Relaxed structures from a DFT study of these cases:
- an O vacancy with added N near the interface of amorphous SiO2 on amorphous InGaZnO4
- an O vacancy near the interface of amorphous SiO2 on amorphous InGaZnO4

They can include metastable forms and reference structures, such as a clean host or a free molecule. Learned potentials proposed many of the starting structures, and made any amorphous part.

A periodic cell (Ga20In20NO149Si35Zn20, charge +3, net moment 2 μB), relaxed in r2SCAN:
245
Lattice="11 0 0 0 11 0 0 0 26.3236" pbc="T T T"
O 6.901 4.587 0.012
Si 9.37 10.154 0.055
O 4.748 10.328 0.129
O 7.677 10.027 0.183
O 9.84 0.616 0.398
Zn 0.511 5.874 0.445
O 6.759 1.947 0.464
Zn 8.889 2.186 0.51
O 1.605 7.542 0.501
O 4.67 3.797 0.615
Ga 6.312 0.196 0.718
O 2.145 2.54 0.713
O 2.09 10.435 0.818
In 5.442 5.859 0.92
O 9.619 6.116 0.933
O 10.088 9.127 1.118
O 6.644 7.559 1.157
In 8.676 7.68 1.759
Ga 0.971 8.859 1.808
Zn 3.043 3.938 1.907
O 9.148 3.389 2.012
O 1.16 4.855 2.091
In 1.934 1.075 2.179
O 6.078 10.87 2.499
Zn 4.638 9.475 2.636
Ga 10.779 3.744 2.722
O 4.314 5.52 2.674
O 2.792 8.55 2.813
O 0.053 7.645 3.077
O 0.761 10.358 3.145
Zn 7.906 2.645 3.203
O 6.052 2.946 3.22
O 3.536 0.027 3.338
O 0.513 2.168 3.283
O 3.197 2.643 3.419
O 8.214 8.7 3.502
Ga 5.569 4.624 3.75
O 7.06 5.716 3.69
Zn 0.936 6.062 3.708
Zn 3.715 7.091 3.743
Zn 7.535 10.456 3.773
In 5.082 1.284 3.986
O 8.578 1.076 4.096
Ga 2.283 9.905 4.11
O 5.175 8.346 4.302
O 10.455 4.714 4.353
Zn 6.901 7.529 4.536
In 10.663 0.759 4.559
In 9.957 8.327 4.719
O 2.422 6.278 4.958
Ga 2.58 2.309 5.128
In 8.51 5.139 5.14
O 6.34 0.032 5.287
O 1.712 0.698 5.41
O 4.838 4.782 5.443
O 7.406 3.437 5.656
O 8.489 7.125 5.704
O 2.51 9.142 5.715
O 10.023 10.122 5.672
O 4.277 1.964 5.863
Zn 5.262 9.419 5.977
Zn 10.947 3.845 6.097
In 7.961 1.383 6.206
O 10.138 2.076 6.184
O 0.146 7.275 6.156
O 1.913 3.667 6.275
Ga 3.201 5.104 6.287
Ga 1.906 7.607 6.468
Ga 5.756 3.724 6.688
O 9.556 5.003 7.158
In 2.095 10.648 7.243
O 6.201 8.191 7.27
O 6.219 2.071 7.527
O 2.941 6.483 7.488
O 4.279 10.268 7.45
Ga 4.633 1.095 7.564
Ga 10.039 6.84 7.56
Zn 9.986 10.111 7.583
O 4.059 4.057 7.834
O 6.596 5.011 7.848
O 7.991 10.881 7.848
Zn 10.521 1.9 8.136
Ga 7.543 9.057 8.122
O 9.267 8.389 8.236
O 2.892 1.403 8.273
Ga 8.213 4.2 8.276
O 1.638 8.81 8.269
O 0.353 0.187 8.358
O 8.642 2.416 8.354
Ga 2.479 3.181 8.436
Zn 5.658 6.707 8.441
O 0.661 3.398 8.871
O 0.276 6.362 8.919
Ga 7.148 1.432 9.145
O 5.306 0.708 9.441
In 2.237 7.146 9.436
Zn 5.059 4.096 9.629
O 4.355 7.664 9.613
In 4.867 9.639 9.56
Ga 10.774 4.812 9.723
O 8.9 4.995 9.838
O 6.968 9.062 9.909
Zn 1.068 9.828 9.917
O 6.783 3.245 10.128
O 3.365 3.254 10.204
O 5.862 5.772 10.489
O 7.792 0.662 10.704
O 3.038 10.344 10.662
In 3.646 1.306 10.789
O 2.926 5.859 10.914
O 10.55 10.595 10.871
Ga 7.42 4.942 10.993
In 8.604 9.835 10.985
O 9.187 7.572 11.135
O 1.433 8.294 11.273
Ga 4.496 6.671 11.437
Ga 10.906 1.254 11.461
O 9.669 2.559 11.466
O 0.405 4.937 11.454
Zn 2.262 4.112 11.56
O 1.577 1.88 11.816
N 8.293 6.973 11.775
In 7.573 2.202 11.989
O 5.372 1.695 12.094
O 4.565 8.364 12.27
In 0.599 6.789 12.467
Zn 10.275 3.91 12.686
O 7.418 4.199 12.685
In 2.625 9.479 12.666
O 4.561 5.52 13.157
O 8.978 10.068 13.156
O 3.448 0.492 13.365
Si 4.999 0.992 13.518
O 2.467 3.995 13.523
O 0.813 10.475 13.477
O 5.947 10.605 13.649
O 10.024 5.557 13.698
O 2.227 6.723 13.657
Zn 8.714 7.405 13.723
O 10.508 8.127 13.693
Ga 5.375 8.793 13.847
Si 10.445 9.728 13.919
In 1.842 1.905 13.978
O 10.769 2.53 14.048
Si 3.114 5.44 13.998
O 8.214 1.761 14.063
In 5.825 4.041 14.09
O 6.832 7.797 14.443
Zn 7.691 10.922 14.391
O 5.291 2.135 14.609
O 3.8 9.02 14.775
Si 9.429 2.401 14.962
Si 9.721 5.316 15.288
O 8.993 3.886 15.459
O 6.356 5.29 15.542
O 10.074 10.006 15.491
O 3.505 5.457 15.56
O 8.66 6.546 15.639
Si 7.001 6.702 15.727
O 2.192 1.977 15.931
O 0.06 5.433 16.138
O 9.704 1.481 16.252
Si 3.88 9.6 16.309
O 5.252 10.495 16.332
O 7.788 10.731 16.443
Si 9.436 10.94 16.643
O 2.587 10.467 16.668
O 4.47 3.613 17.055
Si 3.613 4.97 17.094
O 6.525 7.436 17.058
Si 2.391 1.016 17.185
Si 6.393 0.071 17.317
O 4.114 8.421 17.363
O 6.246 1.661 17.483
O 2.111 4.783 17.677
Si 0.591 5.339 17.67
Si 4.92 2.433 18.048
O 4.467 5.983 18.031
Si 5.196 7.411 18.014
O 3.701 1.371 18.092
O 9.913 10.65 18.129
O 1.111 1.085 18.153
O 0.555 6.849 18.257
O 10.576 4.38 18.482
O 6.444 10.352 18.74
Si 10.84 0.672 19.032
O 9.921 1.963 19.351
O 5.757 7.93 19.443
O 5.311 3.031 19.491
O 2.556 7.933 19.645
Si 1.081 7.262 19.727
Si 10.289 3.472 19.798
Si 5.83 9.484 19.968
O 4.284 9.84 20.294
O 3.082 3.999 20.442
O 0.104 8.328 20.448
O 0.308 10.947 20.37
O 1.179 5.907 20.588
O 0.63 3.376 20.691
Si 4.654 3.825 20.728
O 9.082 4.104 20.691
O 5.252 5.324 20.896
Si 3.273 8.718 20.878
Si 1.708 4.484 21.119
Si 0.566 9.652 21.281
O 6.675 9.756 21.294
O 2.123 9.49 21.697
O 4.013 7.604 21.795
O 4.886 3.004 22.095
Si 5.005 6.368 22.107
Si 8.787 3.972 22.279
O 7.488 3.06 22.539
O 6.455 6.955 22.456
O 10.769 9.829 22.646
O 1.903 4.663 22.709
O 8.862 8.056 22.836
Si 6.711 10.384 22.807
O 6.034 0.846 22.883
Si 6.072 2.441 23.031
O 10.147 3.422 22.96
O 8.533 5.417 23.032
O 8.291 10.625 23.111
Si 7.841 6.886 23.235
O 4.372 5.526 23.363
Si 9.402 9.494 23.382
Si 2.909 5.046 23.903
O 6.03 9.4 23.867
Si 10.575 3.446 24.523
O 5.774 2.879 24.568
O 2.354 6.354 24.715
O 0.736 2.354 24.788
O 2.975 3.705 24.82
O 7.59 6.944 24.851
O 9.714 9.462 24.96
O 2.992 0.931 25.146
O 10.916 4.933 25.124
O 2.871 9.112 25.059
O 9.121 3.197 25.252
Si 2.235 2.375 25.418
In 8.731 5.278 25.62
In 6.194 8.478 25.631
Si 2.788 7.595 25.672
Si 3.161 10.486 25.902
Si 5.967 3.249 26.123
O 4.339 7.291 26.143

A periodic cell (Ga20In20NO149Si35Zn20, net moment 1 μB), relaxed in r2SCAN:
245
Lattice="11 0 0 0 11 0 0 0 26.3236" pbc="T T T"
O 4.768 10.302 0.041
Si 9.326 10.087 0.113
O 7.634 9.978 0.179
O 6.73 1.898 0.407
O 9.775 0.558 0.451
O 1.55 7.486 0.515
Zn 8.845 2.154 0.617
O 4.651 3.759 0.566
Zn 0.456 5.788 0.587
Ga 6.288 0.163 0.73
O 2.169 2.518 0.72
O 2.12 10.448 0.804
In 5.411 5.806 0.926
O 9.549 6.03 0.989
O 6.648 7.477 1.154
O 10.005 9.039 1.179
In 8.638 7.572 1.906
Ga 0.917 8.717 1.909
Zn 2.998 3.889 1.972
In 1.896 1.013 2.189
O 9.037 3.239 2.192
O 1.06 4.739 2.196
O 6.054 10.782 2.489
O 4.299 5.414 2.67
Zn 4.617 9.377 2.704
O 2.711 8.46 2.831
Ga 10.684 3.62 2.865
O 10.955 7.477 3.091
O 0.734 10.251 3.128
O 5.997 2.847 3.155
O 0.446 2.021 3.322
O 3.512 10.932 3.322
O 3.134 2.54 3.427
Zn 7.855 2.495 3.492
Zn 3.66 6.995 3.748
O 8.164 8.552 3.676
Ga 5.549 4.514 3.777
O 7.01 5.634 3.902
Zn 0.798 5.908 3.91
Zn 7.401 10.29 3.864
In 5.032 1.21 3.999
O 8.555 0.824 4.232
Ga 2.244 9.852 4.151
O 5.135 8.22 4.26
O 10.355 4.536 4.498
In 10.639 0.608 4.649
In 9.957 8.177 4.799
O 2.415 6.145 4.939
Zn 6.83 7.408 4.869
Ga 2.543 2.219 5.156
O 6.159 10.891 5.278
O 1.748 0.56 5.38
O 4.755 4.589 5.437
In 8.391 4.947 5.372
O 7.291 3.145 5.56
O 2.644 9.011 5.703
O 10.588 9.838 5.769
O 4.247 1.899 5.895
O 8.58 6.966 5.853
Zn 5.03 9.314 5.969
O 0.19 6.995 6.109
O 10.114 1.853 6.306
O 1.854 3.57 6.25
Zn 10.864 3.651 6.324
Ga 3.149 4.981 6.288
In 7.922 1.225 6.357
Ga 1.896 7.526 6.513
Ga 5.624 3.508 6.711
O 6.202 7.937 6.951
In 1.971 10.485 7.243
O 9.443 4.769 7.269
O 3.03 6.398 7.446
Ga 10.01 6.607 7.516
O 8.168 10.476 7.466
Ga 4.481 0.967 7.633
O 6.111 1.831 7.582
O 6.59 4.908 7.623
Zn 10.036 9.803 7.641
O 4.234 10.144 7.561
O 3.989 3.909 7.889
Ga 7.515 8.805 7.895
O 2.723 1.269 8.165
O 1.561 8.614 8.172
Zn 10.356 1.656 8.338
Zn 5.623 6.589 8.335
O 9.212 8.098 8.298
O 8.47 2.204 8.414
Ga 2.389 3.032 8.46
O 0.302 10.982 8.475
Ga 7.961 4.015 8.556
O 0.551 3.242 8.746
O 0.359 6.137 8.789
Ga 6.769 1.516 9.371
In 2.273 6.966 9.404
O 4.35 7.631 9.491
O 6.843 9.086 9.612
O 5.012 0.718 9.663
Ga 10.773 4.659 9.684
In 4.744 9.615 9.718
Zn 4.836 4.143 9.831
O 6.61 3.318 9.907
O 8.932 4.827 9.904
Zn 0.928 9.663 9.997
O 3.142 3.036 10.242
O 6.23 6.042 10.399
O 3.454 5.57 10.587
O 2.85 10.14 10.741
O 7.618 0.763 10.807
In 8.317 9.812 10.86
O 10.307 10.356 10.875
In 3.18 1.139 11.002
O 1.413 8.026 11.095
Ga 7.874 5.751 11.186
O 0.55 4.938 11.335
Ga 4.763 6.736 11.314
O 9.759 2.497 11.451
Zn 2.37 4.252 11.541
In 7.721 2.634 11.829
N 9.035 7.075 11.797
Ga 10.603 0.905 11.879
O 1.295 1.618 11.979
O 4.768 8.503 12.041
O 5.684 2.473 12.341
In 0.179 6.901 12.365
Zn 10.556 3.836 12.626
O 7.573 4.589 12.589
In 2.704 8.95 12.732
O 7.588 9.519 12.779
O 3.607 1.077 13.091
O 4.576 5.729 13.077
O 9.934 0.051 13.445
O 2.198 6.869 13.397
O 2.476 4.164 13.472
Zn 8.53 7.932 13.499
Ga 5.767 9.204 13.519
Si 5.113 1.522 13.553
O 5.947 0.127 13.692
O 10.249 5.482 13.666
Zn 7.926 0.188 13.817
O 10.446 8.394 13.752
O 1.387 10.194 13.765
In 5.947 4.222 13.912
Si 3.126 5.626 13.902
In 1.907 2.033 14.008
O 8.215 2.093 14.035
O 10.857 2.679 14.157
Si 10.861 9.891 14.178
O 6.703 7.828 14.424
O 4.087 9.209 14.511
O 5.111 2.53 14.791
Si 9.464 2.554 14.993
Si 9.764 5.458 15.208
O 8.675 6.655 15.447
O 6.35 5.351 15.516
O 3.43 5.647 15.492
O 9.084 4.033 15.551
Si 7.029 6.766 15.627
O 10.411 10.056 15.745
O 2.113 2.031 15.988
O 0.057 5.676 16.139
Si 4.06 9.688 16.078
O 9.722 1.567 16.245
O 5.387 10.588 16.282
O 2.752 10.524 16.501
O 7.909 10.77 16.451
Si 9.515 0.022 16.672
Si 3.607 5.117 17.019
Si 2.474 1.004 17.146
O 4.414 3.741 17.066
O 6.663 7.426 17.055
O 4.219 8.456 17.099
Si 6.522 0.181 17.24
O 6.323 1.779 17.395
O 2.111 4.949 17.642
Si 0.597 5.515 17.638
Si 4.973 2.523 17.94
Si 5.268 7.505 17.877
O 3.794 1.418 18.015
O 4.47 6.111 17.973
O 1.268 0.922 18.221
O 9.907 10.775 18.21
O 0.585 7.008 18.279
O 10.604 4.561 18.5
O 6.486 10.528 18.723
Si 10.922 0.719 19.061
O 10.085 2.084 19.299
O 5.735 8.079 19.331
O 5.37 3.087 19.416
O 2.618 8.12 19.603
Si 1.172 7.395 19.718
Si 10.352 3.594 19.77
Si 5.881 9.606 19.899
O 4.358 9.976 20.335
O 3.134 4.009 20.423
O 0.282 0.048 20.478
O 0.181 8.41 20.496
O 1.363 6.042 20.571
O 0.665 3.529 20.698
Si 4.715 3.849 20.663
O 9.124 4.134 20.706
O 5.273 5.361 20.866
Si 3.347 8.837 20.867
Si 1.794 4.585 21.09
O 6.744 9.77 21.249
Si 0.622 9.733 21.336
O 2.195 9.593 21.713
O 4.064 7.667 21.75
O 4.966 3.009 22.023
Si 5.03 6.41 22.072
Si 8.83 3.97 22.288
O 6.499 6.96 22.417
O 7.545 3.036 22.534
O 1.949 4.723 22.686
O 10.843 9.815 22.729
Si 6.765 10.361 22.776
O 6.084 0.828 22.864
O 8.916 8.038 22.86
Si 6.113 2.427 22.994
O 10.163 3.418 23.013
O 8.548 5.408 23.05
O 8.345 10.606 23.099
Si 7.862 6.887 23.236
O 4.397 5.572 23.339
Si 9.448 9.478 23.419
O 6.101 9.361 23.835
Si 2.943 5.065 23.896
O 5.78 2.88 24.518
Si 10.58 3.431 24.584
O 2.374 6.349 24.724
O 0.754 2.347 24.815
O 2.986 3.701 24.785
O 7.578 6.931 24.843
O 9.711 9.432 25.004
O 3.01 0.929 25.118
O 2.84 9.088 25.074
O 10.916 4.924 25.175
O 9.148 3.16 25.339
Si 2.263 2.373 25.426
In 8.712 5.263 25.628
In 6.187 8.462 25.644
Si 2.756 7.579 25.71
Si 3.165 10.481 25.889
Si 5.954 3.214 26.09
O 4.309 7.288 26.195
O 6.885 4.553 26.311

A periodic cell (Ga20In20NO149Si35Zn20, charge +1), relaxed in r2SCAN:
245
Lattice="11 0 0 0 11 0 0 0 26.3236" pbc="T T T"
O 6.858 4.57 0.017
Si 9.291 10.127 0.087
O 7.595 10 0.16
O 4.625 10.314 0.316
O 6.69 1.928 0.403
O 9.717 0.593 0.468
O 1.537 7.505 0.534
O 4.615 3.8 0.602
Zn 0.471 5.813 0.585
Ga 6.268 0.196 0.736
Zn 8.801 2.193 0.679
O 2.113 2.577 0.765
O 1.93 10.464 0.815
In 5.416 5.828 0.955
O 9.58 6.032 1.068
O 6.74 7.444 1.181
O 9.983 9.08 1.154
Ga 0.858 8.856 1.862
Zn 2.987 3.954 1.998
In 8.72 7.594 2.018
In 1.795 1.1 2.208
O 9.032 3.281 2.242
O 1.052 4.831 2.26
Zn 4.521 9.553 2.473
O 6.092 10.919 2.513
O 4.312 5.495 2.709
O 2.541 8.563 2.817
Ga 10.637 3.755 2.942
O 10.825 7.611 3.149
O 3.447 0.042 3.243
O 6.025 2.975 3.192
O 0.663 10.406 3.154
O 0.477 2.196 3.447
O 3.185 2.655 3.472
Zn 7.874 2.612 3.601
Zn 3.569 7.112 3.626
Ga 5.56 4.618 3.827
O 8.133 8.593 3.793
In 5.004 1.312 3.941
Zn 0.733 6.049 3.904
Zn 7.372 10.378 3.917
O 7.032 5.748 4.05
O 5.012 8.388 4.006
Ga 2.203 9.953 4.133
O 8.566 0.889 4.292
O 10.243 4.726 4.556
In 10.656 0.702 4.691
Zn 6.62 7.543 4.68
O 2.383 6.272 4.915
In 9.93 8.297 4.929
Ga 2.575 2.337 5.181
O 6.047 10.984 5.248
O 1.823 0.673 5.395
O 4.787 4.721 5.496
O 7.321 3.224 5.596
In 8.246 5.15 5.676
O 2.714 9.109 5.671
Zn 4.914 9.43 5.817
O 10.828 9.9 5.793
O 4.308 2.051 5.944
Zn 10.855 3.803 6.248
Ga 3.129 5.083 6.215
O 0.215 7.087 6.198
O 10.159 1.984 6.321
O 1.87 3.683 6.277
O 8.598 7.219 6.256
In 7.971 1.31 6.391
Ga 1.943 7.637 6.484
Ga 5.628 3.526 6.728
O 6.061 7.942 6.654
O 8.27 10.337 7.017
In 2.037 10.597 7.228
O 9.505 4.861 7.413
O 3.131 6.495 7.402
Ga 7.593 8.663 7.505
O 4.236 10.217 7.529
Ga 4.571 1.02 7.627
O 6.21 1.847 7.644
O 6.676 4.944 7.598
Zn 10.098 9.97 7.621
Ga 10.071 6.763 7.655
O 4.08 4.023 7.968
Zn 5.265 6.646 7.966
O 1.634 8.696 8.178
O 2.841 1.367 8.256
Zn 10.493 1.814 8.319
O 0.394 0.122 8.421
O 8.568 2.208 8.477
Ga 2.498 3.14 8.547
O 9.31 8.307 8.49
Ga 8.007 4.059 8.656
O 0.663 3.357 8.861
O 0.363 6.244 8.915
O 6.864 9.139 9.18
In 2.267 7.065 9.424
Ga 6.906 1.416 9.466
O 4.381 7.599 9.462
In 4.838 9.579 9.578
O 5.152 0.673 9.69
Ga 10.75 4.734 9.747
O 6.752 3.244 9.938
Zn 4.983 4.146 9.871
O 8.889 5.042 10.034
Zn 1.064 9.72 9.957
O 3.315 3.089 10.323
In 8.551 9.406 10.38
O 6.002 5.777 10.496
O 3.196 5.687 10.68
O 2.953 10.12 10.673
O 10.392 10.324 10.685
O 7.831 0.561 10.881
In 3.329 1.124 10.922
O 1.421 8.086 11.203
O 9.852 2.543 11.336
Ga 7.657 5.909 11.283
Ga 4.624 6.648 11.345
O 0.532 4.957 11.407
Zn 2.378 4.196 11.587
Ga 10.624 0.88 11.654
In 7.829 2.742 11.786
N 8.304 7.662 11.79
O 1.363 1.519 11.87
O 4.673 8.346 12.102
O 7.367 8.899 12.173
O 5.806 2.281 12.254
In 0.485 6.789 12.536
O 7.574 4.644 12.642
Zn 10.656 3.775 12.669
In 2.742 9.053 12.727
Zn 7.953 0.097 12.942
O 3.727 0.883 13.03
O 4.572 5.535 13.103
O 9.88 10.919 13.176
Si 5.264 1.307 13.457
O 2.393 4.1 13.511
O 2.316 6.842 13.519
Ga 5.759 8.974 13.511
O 6.115 10.858 13.455
O 10.205 5.503 13.649
O 10.525 8.329 13.634
Zn 8.715 7.645 13.706
O 8.236 1.952 13.819
O 1.346 10.275 13.77
In 1.906 1.735 13.926
In 5.977 4.078 13.954
Si 3.149 5.504 13.96
O 10.86 2.508 14.093
Si 10.801 9.872 14.055
O 6.87 7.882 14.541
O 4.103 9.173 14.523
O 5.305 2.28 14.729
Si 9.417 2.386 14.857
Si 9.764 5.303 15.208
O 9.028 3.885 15.387
O 6.33 5.341 15.475
O 3.445 5.555 15.54
O 8.71 6.533 15.515
O 10.237 9.968 15.572
Si 7.052 6.712 15.701
O 2.269 1.947 15.861
O 9.612 1.444 16.143
O 0.062 5.431 16.134
Si 4.085 9.646 16.099
O 5.377 10.598 16.262
O 2.753 10.444 16.531
Si 9.449 10.912 16.63
O 7.87 10.609 16.66
O 4.48 3.68 17.041
Si 2.524 0.972 17.094
Si 3.621 5.031 17.061
O 6.689 7.308 17.148
O 4.284 8.402 17.097
Si 6.481 0.125 17.311
O 6.355 1.734 17.457
O 2.126 4.824 17.673
Si 0.595 5.346 17.654
Si 5.27 7.433 17.935
O 3.816 1.372 18.003
Si 4.997 2.476 17.968
O 4.454 6.047 18.016
O 1.274 1.033 18.108
O 10.056 10.664 18.095
O 0.521 6.856 18.25
O 10.616 4.386 18.514
O 6.301 10.501 18.796
Si 10.992 0.647 18.979
O 10.079 1.938 19.328
O 5.324 3.064 19.445
O 5.689 8.023 19.391
O 2.51 7.974 19.62
Si 1.042 7.285 19.71
Si 10.358 3.445 19.806
Si 5.739 9.557 19.967
O 0.455 10.935 20.339
O 0.05 8.334 20.443
O 4.194 9.864 20.362
O 3.118 4.094 20.453
O 1.168 5.948 20.602
O 0.676 3.404 20.741
Si 4.688 3.839 20.693
O 9.114 3.997 20.708
O 5.343 5.309 20.92
Si 3.229 8.687 20.894
Si 1.734 4.541 21.131
Si 0.548 9.643 21.282
O 6.568 9.751 21.334
O 3.996 7.544 21.757
O 2.067 9.369 21.783
O 4.893 2.976 22.044
Si 5.022 6.353 22.112
Si 8.787 3.918 22.29
O 6.445 6.99 22.497
O 7.487 3.006 22.561
O 10.688 9.895 22.603
O 1.91 4.718 22.724
O 8.877 8.038 22.863
Si 6.624 10.352 22.854
O 5.972 0.828 22.952
Si 6.044 2.428 23.029
O 8.516 5.394 22.96
O 10.112 3.392 23.053
Si 7.857 6.854 23.226
O 8.206 10.583 23.151
O 4.389 5.509 23.372
Si 9.367 9.5 23.396
Si 2.922 5.051 23.923
O 5.95 9.392 23.952
O 5.716 2.928 24.539
Si 10.54 3.437 24.617
O 2.948 3.693 24.822
O 2.397 6.349 24.761
O 7.62 6.895 24.846
O 0.71 2.348 24.861
O 9.699 9.491 24.975
O 2.829 9.104 25.131
O 2.977 0.938 25.213
O 10.893 4.935 25.195
O 9.116 3.189 25.394
Si 2.216 2.386 25.471
In 8.71 5.277 25.723
Si 2.758 7.585 25.747
In 6.258 8.403 25.676
Si 3.074 10.486 25.977
Si 5.909 3.247 26.108
O 4.316 7.32 26.256

A periodic cell (Ga20In20NO149Si35Zn20, charge +2, net moment 1 μB), relaxed in r2SCAN:
245
Lattice="11 0 0 0 11 0 0 0 26.3236" pbc="T T T"
O 6.852 4.571 0.036
O 7.596 10 0.135
Si 9.293 10.134 0.062
O 4.605 10.318 0.314
O 6.678 1.932 0.392
O 9.715 0.596 0.464
Zn 0.47 5.821 0.547
O 1.537 7.508 0.518
Zn 8.795 2.195 0.648
O 4.599 3.808 0.603
Ga 6.265 0.194 0.703
O 2.083 2.57 0.741
O 1.918 10.449 0.792
In 5.409 5.84 0.942
O 9.582 6.028 1.058
O 9.987 9.082 1.125
O 6.733 7.457 1.172
Ga 0.868 8.868 1.822
Zn 2.993 3.954 1.955
In 8.722 7.602 1.984
In 1.794 1.099 2.177
O 9.066 3.28 2.214
O 1.076 4.847 2.23
Zn 4.505 9.569 2.423
O 6.094 10.93 2.487
O 4.326 5.516 2.707
O 2.547 8.573 2.801
Ga 10.664 3.772 2.909
O 10.851 7.615 3.118
O 0.668 10.424 3.126
O 3.448 0.057 3.223
O 6.051 2.995 3.18
O 3.22 2.676 3.438
O 0.522 2.231 3.453
Zn 7.895 2.626 3.562
Zn 3.586 7.131 3.607
Ga 5.572 4.634 3.811
O 8.15 8.601 3.771
In 5.016 1.329 3.897
Zn 0.785 6.066 3.857
Zn 7.39 10.391 3.862
O 7.054 5.758 4.027
O 5.024 8.423 3.978
Ga 2.205 9.963 4.109
O 8.582 0.902 4.253
O 10.268 4.752 4.527
Zn 6.623 7.552 4.62
In 10.668 0.721 4.652
O 2.411 6.291 4.919
In 9.958 8.29 4.888
Ga 2.577 2.357 5.13
O 6.089 0.026 5.226
O 1.835 0.692 5.375
O 4.819 4.751 5.491
O 7.346 3.251 5.592
In 8.293 5.165 5.628
O 2.727 9.128 5.652
O 10.845 9.909 5.731
Zn 4.95 9.453 5.761
O 4.32 2.076 5.905
O 1.89 3.695 6.25
Zn 10.882 3.805 6.195
Ga 3.156 5.087 6.213
O 0.254 7.116 6.192
O 8.63 7.227 6.242
In 7.961 1.306 6.337
O 10.159 1.998 6.291
Ga 1.989 7.644 6.467
O 6.079 7.952 6.614
Ga 5.664 3.556 6.707
O 8.287 10.357 7.025
In 2.068 10.611 7.193
O 9.535 4.866 7.391
O 3.184 6.512 7.402
Ga 7.629 8.65 7.441
Ga 4.592 1.047 7.543
Zn 10.138 9.992 7.536
O 4.28 10.237 7.475
O 6.226 1.872 7.622
O 6.69 4.957 7.622
Ga 10.12 6.762 7.632
Zn 5.29 6.676 7.938
O 4.095 4.032 7.956
O 2.886 1.356 8.249
O 1.716 8.709 8.187
Zn 10.517 1.82 8.266
O 0.42 0.127 8.375
O 9.378 8.331 8.433
O 8.587 2.196 8.472
Ga 2.54 3.123 8.55
Ga 8.046 4.053 8.618
O 0.706 3.335 8.862
O 0.411 6.245 8.907
O 6.901 9.121 9.132
Ga 6.93 1.422 9.431
In 2.326 7.058 9.425
O 4.444 7.614 9.506
In 4.876 9.6 9.483
O 5.201 0.666 9.675
Ga 10.811 4.723 9.725
Zn 5.019 4.205 9.837
O 6.781 3.246 9.934
Zn 1.144 9.724 9.915
O 8.948 5.001 10.015
In 8.666 9.505 10.191
O 3.373 3.088 10.322
O 6.086 5.795 10.55
O 3.29 5.691 10.685
O 3.02 10.115 10.69
O 10.5 10.347 10.677
O 7.866 0.477 10.838
In 3.431 1.125 10.933
O 1.461 8.076 11.204
O 9.882 2.55 11.318
Ga 7.774 5.858 11.269
O 0.58 4.956 11.398
Ga 4.703 6.672 11.385
N 8.304 7.759 11.47
Ga 10.707 0.917 11.618
Zn 2.434 4.207 11.575
In 7.86 2.761 11.751
O 1.438 1.538 11.876
O 5.873 2.155 12.216
O 4.781 8.341 12.244
In 0.489 6.781 12.53
O 7.796 8.44 12.522
Zn 10.679 3.794 12.655
O 7.615 4.644 12.655
In 2.759 9.06 12.698
Zn 7.974 0.144 12.878
O 3.779 0.832 13.054
O 4.595 5.52 13.129
O 9.908 10.978 13.123
Si 5.32 1.254 13.462
O 2.428 4.079 13.508
O 2.325 6.821 13.509
O 10.46 8.351 13.497
O 6.177 10.779 13.499
O 10.188 5.514 13.637
O 8.251 1.964 13.767
Ga 5.624 8.984 13.785
O 1.339 10.241 13.794
In 1.964 1.805 13.917
In 6.009 4.072 13.953
Si 3.164 5.494 13.974
Si 10.784 9.881 13.964
O 10.886 2.538 14.084
Zn 8.737 8.112 14.312
O 3.968 9.179 14.634
O 5.377 2.265 14.705
Si 9.43 2.388 14.811
O 6.805 8.039 14.859
Si 9.736 5.3 15.185
O 9.006 3.873 15.363
O 9.973 9.833 15.421
O 6.288 5.361 15.461
O 3.423 5.558 15.559
O 8.669 6.528 15.566
O 2.349 1.896 15.845
Si 7.006 6.692 15.831
O 9.617 1.375 16.043
O 0.024 5.432 16.122
Si 4.008 9.639 16.22
O 5.295 10.618 16.291
Si 9.377 10.872 16.567
O 2.682 10.41 16.701
O 7.8 10.61 16.686
O 4.462 3.674 17.037
Si 2.504 0.988 17.143
Si 3.573 5.008 17.078
O 4.322 8.378 17.156
Si 6.411 0.123 17.349
O 6.68 7.15 17.328
O 6.317 1.73 17.491
O 2.071 4.763 17.649
Si 0.549 5.311 17.649
Si 4.97 2.493 18.001
Si 5.23 7.375 18.045
O 10.101 10.626 17.971
O 1.213 1.154 18.085
O 3.784 1.392 18.062
O 4.359 6.022 18.073
O 0.495 6.82 18.247
O 10.562 4.34 18.482
O 6.23 10.463 18.811
Si 10.952 0.642 18.921
O 9.995 1.893 19.301
O 5.312 3.105 19.458
O 5.628 7.999 19.485
O 2.463 7.941 19.649
Si 0.994 7.248 19.719
Si 10.304 3.402 19.782
Si 5.669 9.553 20.013
O 0.436 10.886 20.244
O 3.071 4.074 20.438
O 10.99 8.3 20.432
O 4.121 9.861 20.383
O 1.1 5.905 20.599
O 0.631 3.358 20.707
Si 4.644 3.862 20.703
O 9.069 3.969 20.68
O 5.275 5.343 20.92
Si 3.161 8.68 20.923
Si 1.681 4.499 21.122
Si 0.48 9.631 21.242
O 6.508 9.778 21.363
O 3.935 7.562 21.807
O 1.983 9.361 21.788
O 4.855 3.002 22.05
Si 4.974 6.371 22.131
Si 8.751 3.921 22.266
O 6.397 7.006 22.515
O 10.589 9.951 22.524
O 7.452 3.012 22.554
O 1.876 4.682 22.712
O 8.828 8.061 22.85
O 8.486 5.408 22.906
Si 6.56 10.376 22.884
O 5.911 0.851 22.972
Si 6.007 2.45 23.033
O 10.083 3.404 23.025
Si 7.828 6.858 23.208
O 8.138 10.599 23.194
O 4.354 5.503 23.376
Si 9.317 9.525 23.378
Si 2.885 5.037 23.912
O 5.875 9.415 23.974
O 5.693 2.96 24.542
Si 10.515 3.437 24.588
O 2.36 6.34 24.747
O 0.682 2.342 24.831
O 2.923 3.686 24.817
O 7.611 6.886 24.834
O 9.709 9.511 24.945
O 2.821 9.098 25.105
O 2.952 0.929 25.193
O 10.872 4.932 25.174
Si 2.185 2.375 25.446
O 9.09 3.19 25.364
In 8.699 5.274 25.716
Si 2.749 7.579 25.719
In 6.252 8.396 25.66
Si 3.061 10.477 25.951
Si 5.895 3.255 26.111
O 4.306 7.312 26.228
